Relaxed structures: amorphous SiO2/HfO2 with an oxide layer of 50% In and 50% W

Each slab has the added oxide between SiO2 below and HfO2 above. Learned potentials melted, quenched and relaxed it. DFT then relaxed only its middle, for up to 12 steps.

A slab (Hf24In4O114Si24W4), relaxed in r2SCAN:
170
Lattice="10.5 0 0 0 10.5 0 0 0 30" pbc="T T F"
O 9.19 0.723 5.294
O 6.332 1.3 5.273
O 3.861 0.31 5.436
O 1.359 10.039 5.519
O 3.289 8.157 5.7
O 3.444 5.372 5.852
Si 7.74 1.018 6.047
Si 4.929 1.329 6.127
Si 2.856 9.693 6.082
Si 10.483 0.13 6.165
O 4.402 2.863 6.207
Si 3.821 6.833 6.479
O 5.456 6.79 6.496
Si 3.469 4.04 6.802
O 7.414 4.981 6.766
O 7.447 10.14 6.829
O 1.947 3.514 6.852
O 8.003 7.577 6.862
O 0.426 1.409 7.035
O 7.867 2.301 7.034
O 9.841 3.925 7
O 9.927 9.384 7.038
Si 6.879 6.454 7.191
Si 0.567 2.962 7.426
Si 8.284 3.799 7.462
Si 8.409 9.022 7.467
O 5.157 0.792 7.66
O 3.045 9.826 7.712
O 3.082 6.84 7.957
O 3.98 4.497 8.307
O 5.314 8.679 8.48
Si 4.472 10.071 8.486
O 6.716 6.516 8.81
O 0.556 2.949 9.044
O 8.104 3.951 9.053
O 8.279 9.181 9.059
Si 3.439 5.815 9.151
Si 5.749 7.549 9.591
O 2.173 5.41 10.069
O 4.495 6.646 10.088
O 4.238 10.265 10.067
O 2.269 1.391 10.214
Si 0.896 2.211 10.406
Si 7.675 3.961 10.598
Si 8.023 9.031 10.648
O 10.223 1.198 10.811
O 6.587 8.224 10.821
Si 3.627 0.961 10.938
O 6.106 4.255 10.873
O 4.751 2.078 10.986
O 7.946 2.498 11.185
O 7.926 10.469 11.346
O 9.223 8.239 11.381
O 1.159 3.369 11.524
Si 2.147 4.665 11.519
O 8.513 5.048 11.458
Si 8.842 1.267 11.687
Si 5.048 3.451 11.799
O 3.67 4.279 11.815
O 3.263 0.513 12.479
O 1.643 5.589 12.715
Si 9.876 8.005 12.846
O 0.991 8.072 12.794
Si 8.313 5.43 13.037
O 9.234 1.386 13.213
O 3.531 7.444 13.228
O 5.396 3.088 13.312
O 6.766 5.85 13.327
O 9.413 6.553 13.366
Si 2.024 6.992 13.435
In 5.445 7.332 13.8
O 9.369 9.124 13.891
O 8.578 4.098 13.976
O 6.03 9.31 14.238
W 2.882 0.815 14.257
O 1.75 2.185 14.506
In 10.1 2.486 14.624
In 6.713 3.503 14.751
O 2.046 9.933 14.754
O 1.589 6.696 15.007
O 4.411 0.882 15.24
O 6.994 1.547 15.404
Si 9.464 9.481 15.463
O 5.167 6.63 15.735
W 6.078 10.319 15.742
O 9.926 0.533 15.783
O 7.891 6.624 15.793
O 7.925 9.662 16.056
O 10.296 8.373 16.287
O 9.361 3.074 16.485
O 6.312 4.293 16.646
W 6.567 6.189 16.773
W 1.155 6.978 16.776
O 5.125 9.268 16.783
Hf 8.393 1.324 17.036
O 2.374 8.339 17.02
O 10.226 5.777 17.139
O 2.191 5.64 17.544
O 6.596 0.458 17.639
O 6.507 7.37 18.151
Hf 9.556 4.267 18.253
O 7.747 5.367 18.427
O 7.839 2.778 18.604
O 9.43 0.883 18.654
O 4.46 2.793 18.737
O 0.892 3.313 18.747
O 4.579 5.268 18.712
O 0.777 7.766 18.76
Hf 2.827 4.124 18.876
O 4.315 7.961 18.922
Hf 2.634 9.022 18.916
Hf 5.967 9.316 18.888
Hf 6.201 4.047 19.059
O 8.014 8.803 19.184
O 4.071 10.442 19.208
O 1.353 0.03 19.394
In 9.95 9.445 19.397
O 9.747 5.523 19.913
Hf 7.861 6.917 20.075
O 6.336 0.35 20.288
Hf 8.086 1.435 20.339
Hf 4.573 1.511 20.286
Hf 0.69 1.732 20.258
Hf 4.512 6.604 20.308
O 2.574 5.419 20.356
Hf 0.835 6.592 20.419
O 6.3 5.532 20.5
O 2.646 2.561 20.629
O 6.184 2.841 20.735
O 9.562 2.898 20.739
O 2.527 8.043 20.747
O 6.094 8.047 20.736
O 9.692 7.881 20.852
O 9.656 0.332 20.985
O 0.887 1.657 22.409
O 4.383 1.658 22.411
O 7.886 1.657 22.41
O 0.887 6.908 22.414
O 4.384 6.907 22.415
O 7.883 6.909 22.414
O 0.884 4.179 22.602
O 4.385 4.18 22.607
O 7.885 4.18 22.605
O 0.884 9.429 22.605
O 4.388 9.432 22.604
O 7.884 9.429 22.608
Hf 2.634 3.061 22.895
Hf 6.134 3.062 22.895
Hf 9.634 3.061 22.895
Hf 2.635 8.312 22.898
Hf 6.133 8.31 22.901
Hf 9.634 8.311 22.899
Hf 0.885 0.396 23.991
Hf 4.386 0.396 23.992
Hf 7.885 0.395 23.994
Hf 0.885 5.645 23.993
Hf 4.384 5.645 23.996
Hf 7.885 5.645 23.994
O 2.633 1.685 24.367
O 6.136 1.68 24.362
O 9.634 1.681 24.364
O 2.632 4.494 24.422
O 6.136 4.49 24.424
O 9.635 4.492 24.422
O 2.634 6.936 24.37
O 6.132 6.931 24.37
O 9.635 6.932 24.368
O 2.636 9.746 24.421
O 6.134 9.739 24.429
O 9.635 9.742 24.425

A slab (Hf24In4O114Si24W4), relaxed in r2SCAN:
170
Lattice="10.5 0 0 0 10.5 0 0 0 30" pbc="T T F"
O 3.067 4.83 5.279
O 4.667 7.1 5.348
O 5.625 4.54 5.399
O 2.52 8.545 5.475
O 5.421 1.825 5.66
O 1.335 2.779 5.689
O 0.708 10.421 5.732
Si 4.436 5.567 5.793
O 0.04 7.7 5.809
O 4.965 9.688 5.792
O 9.241 5.176 5.92
Si 4.02 8.399 6.084
O 3.071 0.876 6.181
O 7.597 3.036 6.158
Si 1.106 8.886 6.192
Si 1.522 1.25 6.295
Si 5.995 3.208 6.264
Si 2.011 4.146 6.321
Si 4.64 0.647 6.426
Si 10.241 6.297 6.587
O 1.077 5.396 6.775
Si 8.636 4.002 6.889
O 4.352 5.691 7.414
O 9.753 3.099 7.63
O 2.792 3.655 7.675
O 3.855 8.33 7.713
O 1.115 1.322 7.84
O 5.402 3.393 7.788
O 1.316 8.785 7.819
O 5.012 0.699 8.01
O 7.817 4.798 8.045
O 9.558 6.74 8.007
Si 4.153 4.334 8.273
Si 10.461 2.067 8.648
Si 2.661 8.774 8.736
O 9.237 1.014 8.969
Si 8.626 5.834 8.975
O 2.854 10.254 9.292
Si 4.305 0.459 9.43
O 7.627 6.937 9.686
O 4.31 4.662 9.822
O 2.552 7.669 9.915
O 0.384 2.752 10.046
O 3.946 1.899 10.079
O 9.702 5.364 10.145
Si 8.617 0.61 10.416
O 7.987 9.602 10.371
O 5.063 9.96 10.482
Si 8.113 8.069 10.758
O 7.43 1.572 10.906
O 9.685 7.831 11.072
O 10.014 0.658 11.337
Si 4.711 4.875 11.377
Si 10.116 6.308 11.444
Si 0.34 2.053 11.527
Si 2.685 7.251 11.476
Si 3.467 2.104 11.621
O 6.277 5.235 11.656
O 3.759 6.096 11.829
O 1.906 2.082 11.918
O 1.206 6.543 11.854
Si 4.567 9.772 12.048
O 4.319 3.428 12.087
O 7.336 7.672 12.181
O 3.405 8.604 12.179
O 4.002 0.783 12.39
O 8.986 5.77 12.548
In 6.454 1.722 12.703
Si 7.344 6.019 12.661
O 10.13 2.805 12.759
O 5.865 9.821 13.017
O 7.597 3.304 13.407
O 8.377 0.862 13.638
Si 8.887 2.434 13.751
O 6.722 6.015 14.123
In 7.653 9.376 14.091
O 5.254 1.888 14.402
O 4.24 5.264 14.627
O 9.7 9.033 15.182
O 9.47 2.836 15.266
W 5.239 6.452 15.336
O 6.798 8.042 15.523
O 3.467 10.495 15.487
O 3.971 7.762 15.576
O 6.783 0.103 15.668
W 5.069 0.795 15.782
O 0.888 4.521 16.704
W 9.83 3.776 16.798
O 1.177 10.387 16.84
Hf 3.094 9.043 16.947
W 10.218 9.269 16.86
O 5.411 5.907 17.01
O 8.613 5.023 17.072
O 4.982 1.851 17.181
O 1.186 7.942 17.181
Hf 7.056 9.078 17.201
O 5.092 9.658 17.237
O 8.752 10.435 17.224
O 9.079 7.935 17.707
O 9.839 2.54 18.15
In 1.65 6.327 18.543
O 3.518 7.612 18.517
O 6.671 7.621 18.706
O 3.166 10.109 18.81
O 3.278 5.044 18.931
O 6.842 2.184 18.995
O 10.303 5.421 19.024
Hf 8.417 6.281 18.972
O 6.891 10.215 19.025
O 10.338 10.246 19.042
In 1.567 0.975 19.105
O 3.286 2.172 19.058
O 6.782 5.066 19.057
Hf 5.01 6.209 19.135
Hf 8.527 1.04 19.235
Hf 5.022 1.171 19.229
O 1.419 7.777 20.164
O 1.241 2.61 20.329
Hf 3.196 3.685 20.441
O 8.625 7.786 20.407
Hf 3.247 8.836 20.396
Hf 6.832 3.638 20.478
Hf 10.322 3.975 20.526
Hf 6.742 8.847 20.5
O 8.731 2.582 20.562
O 5.005 7.71 20.626
Hf 10.336 8.943 20.577
O 5.059 2.551 20.709
O 4.999 10.257 20.833
O 5 5.035 20.89
O 8.502 5.118 20.9
O 8.536 10.324 20.946
O 1.571 5.003 21.019
O 1.596 10.206 20.991
O 3.287 3.882 22.594
O 6.787 3.883 22.592
O 10.29 3.884 22.592
O 3.287 9.132 22.592
O 6.788 9.133 22.589
O 10.288 9.134 22.591
O 3.289 1.16 22.786
O 6.788 1.16 22.785
O 10.29 1.161 22.785
O 3.288 6.409 22.789
O 6.79 6.41 22.785
O 10.289 6.41 22.786
Hf 1.538 0.047 23.076
Hf 5.038 0.047 23.075
Hf 8.539 0.048 23.074
Hf 1.538 5.296 23.078
Hf 5.038 5.296 23.077
Hf 8.539 5.297 23.076
Hf 3.289 2.632 24.176
Hf 6.789 2.632 24.175
Hf 10.289 2.632 24.175
Hf 3.29 7.882 24.176
Hf 6.789 7.883 24.173
Hf 10.289 7.884 24.175
O 8.538 3.926 24.549
O 1.536 9.178 24.549
O 5.039 9.178 24.548
O 8.537 9.177 24.546
O 1.54 1.485 24.6
O 5.039 1.487 24.6
O 8.538 1.485 24.599
O 1.536 3.927 24.552
O 5.038 3.928 24.551
O 1.539 6.736 24.601
O 5.04 6.738 24.599
O 8.539 6.736 24.6

A slab (Hf24In4O114Si24W4), relaxed in r2SCAN:
170
Lattice="10.5 0 0 0 10.5 0 0 0 30" pbc="T T F"
O 4.816 9.271 5.277
O 5.303 1.534 5.403
O 2.946 6.941 5.5
O 7.318 10.379 5.488
O 1.127 8.597 5.591
O 5.71 4.229 5.704
Si 5.718 0.02 5.851
O 1.994 0.681 5.921
O 5.503 6.865 5.985
Si 4.252 7.87 5.993
O 0.053 6.23 6.067
O 7.854 5.862 6.203
Si 1.434 7.113 6.186
O 9.991 10.393 6.194
Si 5.011 2.874 6.285
O 3.381 3.003 6.251
O 0.699 2.908 6.361
Si 1.025 9.971 6.42
Si 8.499 0.38 6.5
O 8.59 2.023 6.478
Si 6.28 5.552 6.492
Si 2.096 2.129 6.677
Si 9.253 5.872 7.035
Si 9.8 2.844 7.208
O 5.594 0.103 7.474
O 3.852 8.416 7.46
O 9.397 4.352 7.574
O 5.571 2.79 7.83
O 1.685 7.072 7.806
O 1.512 9.627 7.95
O 8.112 10.235 7.943
O 6.005 5.307 8.093
O 2.183 1.842 8.281
O 9.069 6.907 8.299
Si 2.499 8.381 8.341
O 10.091 1.973 8.544
Si 6.66 10.375 8.656
Si 5.738 3.947 8.969
Si 1.007 2.034 9.394
O 5.896 9.078 9.465
O 4.436 4.365 9.79
O 3.1 8.589 9.812
O 6.816 0.917 9.859
Si 9.248 6.793 9.894
O 1.168 3.479 10.122
O 6.91 3.694 10.074
O 0.008 5.871 10.213
O 1.08 0.809 10.448
Si 4.642 8.599 10.412
O 2.476 5.806 10.519
O 7.957 6.045 10.545
O 9.337 8.26 10.527
Si 4.024 5.552 10.834
O 4.826 6.988 10.806
Si 1.143 4.937 10.856
Si 7.74 4.58 11.147
Si 7.453 0.796 11.346
O 8.936 1.443 11.334
O 9.161 3.938 11.591
O 4.494 9.665 11.657
O 7.661 9.771 11.882
Si 0.778 0.528 12.015
Si 9.008 8.839 12.019
O 4.166 4.752 12.245
O 6.638 1.794 12.276
O 4.057 1.809 12.413
Si 9.411 2.544 12.439
O 10.263 9.82 12.375
O 1.04 4.823 12.468
O 6.961 4.737 12.602
Si 3.804 0.215 12.711
O 0.43 1.994 12.675
O 2.135 0.068 12.782
Hf 5.427 3.136 13
O 8.833 7.632 13.073
In 2.554 4.492 13.734
In 8.37 5.828 13.835
O 8.7 2.703 13.855
O 4.036 10.359 14.249
O 4.456 4.292 14.629
O 5.77 2.203 14.861
O 2.672 2.69 14.921
O 9.744 4.828 15.102
O 1.81 6.038 15.198
Hf 2.322 0.359 15.312
O 7.201 6.54 15.519
O 0.517 1.055 15.576
In 9.773 2.59 15.603
W 4.378 2.782 15.827
O 9.725 7.094 16.248
W 0.447 5.747 16.27
O 2.025 9.346 16.479
O 3.725 1.268 16.567
O 0.854 3.925 16.885
W 7.754 7.22 17.061
O 8.554 3.067 17.164
O 8.279 8.927 17.193
O 4.8 3.815 17.268
O 0.913 6.105 18.064
O 6.272 7.532 18.152
O 8.512 6.03 18.254
In 1.39 9.308 18.37
O 10.113 0.249 18.798
O 6.259 2.562 18.832
Hf 8.094 3.853 18.791
Hf 1.48 4.164 18.792
O 3.229 0.027 18.871
O 3.196 2.792 18.856
O 6.29 4.989 18.93
O 3.362 5.187 18.882
O 6.607 10.174 19.025
O 2.949 8.057 19.17
Hf 4.747 9.213 19.22
Hf 8.656 9.376 19.194
W 4.791 3.772 19.254
O 10.38 8.178 19.334
O 10.033 4.333 19.351
Hf 9.919 6.306 20.078
O 8.355 2.395 20.222
O 1.245 2.59 20.214
Hf 6.598 1.227 20.342
Hf 2.958 1.309 20.343
Hf 6.623 6.499 20.301
O 8.171 7.748 20.312
Hf 10.155 1.405 20.422
Hf 3.212 6.538 20.352
O 4.997 7.721 20.558
O 4.782 2.553 20.702
O 1.358 5.616 20.682
O 4.803 5.12 20.823
O 8.21 5.242 20.83
O 4.801 10.485 20.828
O 8.377 0.015 20.866
O 1.329 0.097 20.871
O 3.069 1.178 22.471
O 6.565 1.174 22.472
O 10.069 1.173 22.477
O 3.071 6.428 22.479
O 6.566 6.424 22.481
O 10.066 6.424 22.481
O 3.063 3.901 22.673
O 6.565 3.9 22.672
O 10.069 3.897 22.672
O 6.567 9.147 22.671
O 10.066 9.148 22.668
O 3.065 9.152 22.676
Hf 1.316 5.012 22.965
Hf 4.815 5.014 22.966
Hf 8.318 5.014 22.963
Hf 1.315 10.264 22.958
Hf 4.818 10.262 22.959
Hf 8.316 10.263 22.958
Hf 3.066 2.425 24.058
Hf 6.564 2.427 24.056
Hf 10.067 2.427 24.059
Hf 3.066 7.678 24.063
Hf 6.567 7.676 24.063
Hf 10.067 7.68 24.06
O 1.324 1.132 24.431
O 4.818 1.132 24.43
O 8.309 1.135 24.428
O 1.323 6.384 24.435
O 4.817 6.381 24.44
O 8.318 6.384 24.436
O 1.314 3.572 24.491
O 4.812 3.572 24.487
O 8.318 3.574 24.483
O 1.312 8.825 24.485
O 4.818 8.821 24.484
O 8.317 8.825 24.484

A slab (Hf24In4O114Si24W4), relaxed in r2SCAN:
170
Lattice="10.5 0 0 0 10.5 0 0 0 30" pbc="T T F"
O 3.835 1.949 5.288
O 5.42 7.312 5.287
O 7.179 9.641 5.448
O 4.566 9.791 5.37
O 4.214 4.76 5.535
O 2.009 0.063 5.721
O 2.869 7.014 5.826
O 0.617 8.298 5.778
O 9.753 10.49 5.78
Si 3.579 0.453 5.931
O 0.619 5.64 5.914
Si 5.799 8.831 5.853
Si 4.319 6.324 6.03
O 7.817 1.751 6.137
Si 3.627 3.347 6.134
Si 8.202 0.136 6.26
O 2.006 3.444 6.312
Si 0.658 9.84 6.276
O 9.778 3.491 6.422
Si 1.352 7.005 6.374
Si 0.667 4.243 6.744
Si 8.435 2.931 7.122
O 5.976 8.555 7.446
O 3.978 0.544 7.509
O 4.425 3.103 7.53
O 7.401 4.099 7.645
O 4.625 6.351 7.633
O 0.725 9.852 7.885
O 8.092 10.269 7.855
O 1.272 7.04 8.008
O 0.771 4.534 8.343
O 9.266 5.971 8.263
Si 4.677 1.736 8.368
O 8.822 2.155 8.489
Si 5.634 7.336 8.459
O 6.238 1.427 8.692
O 1.6 1.807 8.694
Si 7.897 5.202 8.755
Si 7.788 0.97 8.903
Si 0.251 6.104 8.874
O 6.863 6.361 8.909
Si 1.377 0.176 9.143
Si 1.418 3.173 9.578
O 2.728 9.894 9.608
O 4.879 8.106 9.665
O 4.086 1.886 9.851
O 2.718 3.973 10.051
O 8.006 4.523 10.191
O 0.347 0.289 10.368
O 7.921 0.473 10.409
O 0.267 6.032 10.429
O 5.345 4.199 10.515
Si 3.728 8.923 10.487
O 0.414 2.859 10.774
Si 4.049 3.254 10.769
O 2.839 7.796 11.185
Si 6.808 4.152 11.261
Si 0.274 1.386 11.601
O 7.113 2.649 11.647
O 4.49 9.834 11.618
Si 7.801 1.227 11.871
Si 0.117 6.45 12.031
O 7.505 7.611 12
O 0.363 8.07 12.092
O 9.347 1.392 12.33
O 3.904 2.762 12.262
O 6.834 5.126 12.513
O 1.452 1.121 12.631
Si 1.942 7.729 12.55
In 3.49 0.842 12.726
O 9.314 5.831 12.676
O 1.555 6.119 12.743
In 6.333 9.06 12.723
O 6.832 0.467 12.862
Si 7.785 6.358 12.972
O 2.524 8.629 13.684
O 5.396 8.017 14.187
O 7.624 6.665 14.555
O 3.187 0.415 14.735
O 8.195 9.304 14.697
O 5.488 4.478 15.045
O 1.762 2.912 15.217
O 10.404 0.71 15.325
In 3.73 8.742 15.337
W 1.691 1.247 15.531
W 6.695 7.803 15.778
O 5.649 9.413 16.142
W 9.169 9.915 16.068
O 5.141 2.117 16.396
W 5.393 3.899 16.645
O 5.767 6.677 16.638
O 10.42 8.86 16.581
O 3.012 8.035 17.026
O 7.946 8.278 17.048
O 8.183 0.53 17.153
O 2.151 1.029 17.192
In 5.745 0.455 17.507
O 6.973 4.208 17.495
O 3.931 4.648 17.459
O 4.155 10.058 18.762
O 6.425 1.945 18.888
O 9.398 6.261 18.904
Hf 2.761 8.13 18.921
O 1.883 6.229 19.04
O 6.776 9.692 19.048
O 3.946 2.607 19.112
O 1.429 2.768 19.054
O 9.047 2.764 19.09
O 6.86 6.332 19.117
O 1.575 9.739 19.094
O 9.318 9.689 19.104
Hf 2.778 4.331 19.183
Hf 8.169 4.642 19.22
Hf 8.187 7.972 19.323
Hf 8.194 0.914 19.386
Hf 2.747 1.003 19.38
O 4.391 7.836 20.163
O 4.349 4.681 20.413
Hf 5.431 2.592 20.515
Hf 0.348 6.248 20.509
Hf 5.434 9.705 20.543
Hf 0.104 2.787 20.581
Hf 5.586 6.238 20.605
Hf 0.22 9.675 20.604
O 9.615 0.981 20.843
O 6.87 4.338 20.848
O 9.608 4.575 20.759
O 9.589 7.901 20.817
O 4.292 0.892 20.887
O 1.598 0.981 21.029
O 1.633 4.462 20.997
O 1.624 7.975 20.978
O 6.857 8.026 21.03
O 6.881 0.911 21.058
O 0.478 2.699 22.673
O 5.724 2.715 22.672
O 0.482 6.202 22.674
O 5.727 6.205 22.672
O 0.475 9.708 22.668
O 5.725 9.702 22.665
O 3.002 2.709 22.872
O 8.252 2.708 22.867
O 3.005 6.206 22.868
O 8.257 6.203 22.861
O 3.002 9.707 22.86
O 8.249 9.704 22.871
Hf 1.887 0.956 23.154
Hf 7.14 0.957 23.154
Hf 1.889 4.457 23.159
Hf 7.136 4.457 23.157
Hf 1.889 7.957 23.152
Hf 7.138 7.952 23.153
Hf 4.473 9.706 24.248
Hf 4.473 2.708 24.258
Hf 9.723 2.704 24.255
Hf 4.474 6.207 24.257
Hf 9.722 6.203 24.255
Hf 9.725 9.703 24.253
O 0.516 0.952 24.627
O 5.765 0.958 24.62
O 0.516 4.452 24.629
O 5.767 4.46 24.632
O 0.517 7.959 24.621
O 5.767 7.957 24.624
O 3.326 0.955 24.679
O 8.576 0.957 24.681
O 3.325 4.46 24.689
O 8.575 4.457 24.683
O 8.576 7.95 24.681
O 3.326 7.96 24.678

A slab (Hf24In4O114Si24W4), relaxed in r2SCAN:
170
Lattice="10.5 0 0 0 10.5 0 0 0 30" pbc="T T F"
O 3.696 0.195 5.335
O 1.957 2.213 5.372
O 0.95 10.071 5.421
O 6.264 9.827 5.535
O 7.103 7.134 5.708
O 8.821 9.131 5.718
Si 2.177 0.62 5.795
O 6.562 4.452 5.803
O 9.173 5.46 5.798
O 1.336 4.87 5.888
O 0.394 7.495 6.049
O 3.919 3.954 6.147
Si 5.102 0.3 6.191
Si 2.313 3.588 6.239
Si 7.601 5.665 6.245
Si 7.304 8.705 6.163
Si 10.387 9.056 6.205
O 5.554 1.892 6.311
Si 0.138 5.901 6.399
Si 5.445 3.518 6.605
O 2.238 0.575 7.403
O 10.259 9.547 7.748
O 4.855 10.169 7.675
O 2.057 3.175 7.786
O 6.982 8.707 7.776
O 7.612 5.646 7.867
O 0.058 5.784 8.014
O 5.776 3.847 8.195
Si 1.889 1.726 8.471
Si 5.565 8.991 8.541
O 4.657 7.613 8.58
O 0.335 1.472 8.867
Si 6.919 4.729 8.999
O 2.037 7.127 8.973
Si 10.296 10.442 9.077
Si 0.893 6.036 9.371
O 3.075 1.717 9.544
Si 3.455 7.466 9.682
O 8.828 0.179 9.823
O 7.723 3.597 9.839
O 6.459 5.854 10.042
O 5.866 9.291 10.095
O 1.656 4.816 10.159
O 0.661 9.654 10.218
O 10.344 6.519 10.477
O 3.289 8.875 10.486
O 5.59 2.189 10.659
O 3.767 6.222 10.689
Si 3.975 2.108 10.821
Si 6.92 3.002 11.141
Si 2.866 4.988 11.249
Si 8.473 0.4 11.415
O 3.585 3.564 11.363
Si 6.85 5.915 11.611
Si 6.084 8.903 11.674
O 3.574 0.9 11.799
O 7.899 1.888 11.809
Si 0.456 9.526 11.84
Si 3.379 9.797 11.837
O 7.387 9.825 11.943
O 8.363 6.206 12.007
Si 9.895 6.633 12.028
O 6.564 4.331 12.053
O 6.148 7.319 12.051
O 9.896 0.22 12.222
O 10.274 8.167 12.354
O 1.921 9.616 12.545
O 4.766 9.331 12.553
O 2.501 5.383 12.775
O 0.019 5.672 13.161
Si 1.341 5.05 13.87
O 1.169 3.427 13.993
O 8.212 8.763 14.071
O 5.209 1.787 14.356
O 9.297 2.586 14.534
O 6.561 4.141 14.822
O 2.288 1.355 14.939
In 7.308 2.209 15.026
W 0.407 2.053 15.094
O 10.271 0.266 15.282
O 1.599 5.653 15.348
W 8.989 9.289 15.486
O 7.452 0.28 15.637
W 3.949 1.77 15.595
O 10.109 7.932 15.66
O 5.039 5.834 16.15
O 7.998 5.94 16.445
W 6.549 4.918 16.457
In 5.99 9.546 16.483
O 4.405 0.461 16.639
In 3.121 6.66 16.608
O 0.61 2.701 16.682
O 4.202 3.171 16.663
O 7.558 3.203 16.875
In 10.178 6.146 16.857
O 4.41 8.344 16.878
O 7.899 8.639 16.868
O 1.319 7.276 17.464
O 6.092 4.544 18.349
O 9.933 4.582 18.349
O 6.193 9.73 18.61
O 2.659 1.791 18.721
O 2.621 4.29 18.663
O 3.455 6.675 18.67
O 9.542 7.143 18.728
O 9.712 9.679 18.659
O 6.135 1.993 18.8
O 9.626 1.993 18.793
O 6.289 7.218 18.814
O 2.641 9.378 18.842
Hf 7.908 3.087 18.893
Hf 0.942 3.135 18.984
Hf 4.332 3.105 18.96
Hf 4.49 8.406 19.031
Hf 0.833 8.485 19.033
Hf 7.941 8.472 19.052
O 7.952 4.639 20.2
Hf 2.75 5.667 20.233
Hf 9.704 5.75 20.218
Hf 6.183 5.822 20.22
Hf 2.672 0.438 20.255
Hf 6.164 0.568 20.259
Hf 9.673 0.554 20.252
O 4.516 4.559 20.395
O 0.888 4.582 20.462
O 4.476 9.898 20.488
O 7.916 9.903 20.478
O 1.013 7.128 20.564
O 0.881 9.922 20.563
O 0.932 1.926 20.666
O 4.386 1.911 20.671
O 7.904 1.92 20.682
O 7.982 7.148 20.721
O 4.498 7.148 20.763
O 2.693 0.758 22.359
O 6.198 0.758 22.359
O 9.696 0.758 22.36
O 2.701 6.009 22.359
O 6.202 6.008 22.356
O 9.698 6.007 22.358
O 2.701 3.285 22.559
O 6.203 3.287 22.556
O 9.701 3.286 22.557
O 2.7 8.537 22.553
O 6.199 8.536 22.551
O 9.701 8.536 22.554
Hf 0.95 2.174 22.845
Hf 4.453 2.176 22.844
Hf 7.951 2.173 22.845
Hf 0.951 7.425 22.841
Hf 4.45 7.424 22.839
Hf 7.95 7.424 22.838
Hf 2.702 4.76 23.946
Hf 6.203 4.763 23.944
Hf 9.701 4.76 23.945
Hf 2.699 10.011 23.944
Hf 6.199 10.008 23.943
Hf 9.698 10.01 23.944
O 0.947 0.805 24.318
O 4.447 0.806 24.316
O 7.949 0.807 24.32
O 0.951 6.055 24.314
O 4.453 6.056 24.313
O 7.95 6.059 24.317
O 0.95 3.614 24.373
O 4.454 3.616 24.37
O 7.951 3.617 24.37
O 0.949 8.865 24.366
O 4.45 8.864 24.367
O 7.947 8.865 24.363
